Relaxed crystal structures

Y3PdO (Cmcm), relaxed in r2SCAN:
{"group": "Cmcm", "cell": {"a": 3.655, "b": 12.256, "c": 9.282}, "sites": [["Y", "4c", 0, 0.0625, 0.25], ["Y", "8f", 0, 0.3713, 0.0635], ["Pd", "4c", 0, 0.752, 0.25], ["O", "4a", 0, 0, 0]]}

Y3BiS6 (P21/m), relaxed in r2SCAN:
{"group": "P2_1/m", "cell": {"a": 10.746, "b": 3.925, "c": 10.648, "beta": 89.46}, "sites": [["Y", "2e", 1.0006, 0.25, 0.3174], ["Y", "2e", 0.4817, 0.25, 0.1798], ["Bi", "2e", 0.3166, 0.25, 0.5333], ["Y", "2e", 0.8129, 0.25, 1.0003], ["S", "2e", 0.0456, 0.25, 0.8692], ["S", "2e", 0.5463, 0.25, 0.6347], ["S", "2e", 0.8838, 0.25, 0.5539], ["S", "2e", 0.3837, 0.25, 0.9397], ["S", "2e", 0.2237, 0.25, 0.182], ["S", "2e", 0.7289, 0.25, 0.2928]]}

TlYTe4 (P4/nbm), relaxed in r2SCAN:
{"group": "P4/nbm", "origin": 2, "cell": {"a": 6.857, "c": 8.637}, "sites": [["Tl", "2a", 0.25, 0.25, 0], ["Y", "2b", 0.25, 0.25, 0.5], ["Te", "8m", 0.1056, 0.8944, 0.2865]]}

Y3PdO (Pnma), relaxed in r2SCAN:
{"group": "Pbnm", "cell": {"a": 6.512, "b": 6.773, "c": 9.402}, "sites": [["Pd", "4c", 0.976, 0.0612, 0.25], ["O", "4b", 0.5, 0, 0], ["Y", "4c", 0.1005, 0.4767, 0.25], ["Y", "8d", 0.6999, 0.2987, 0.0509]]}
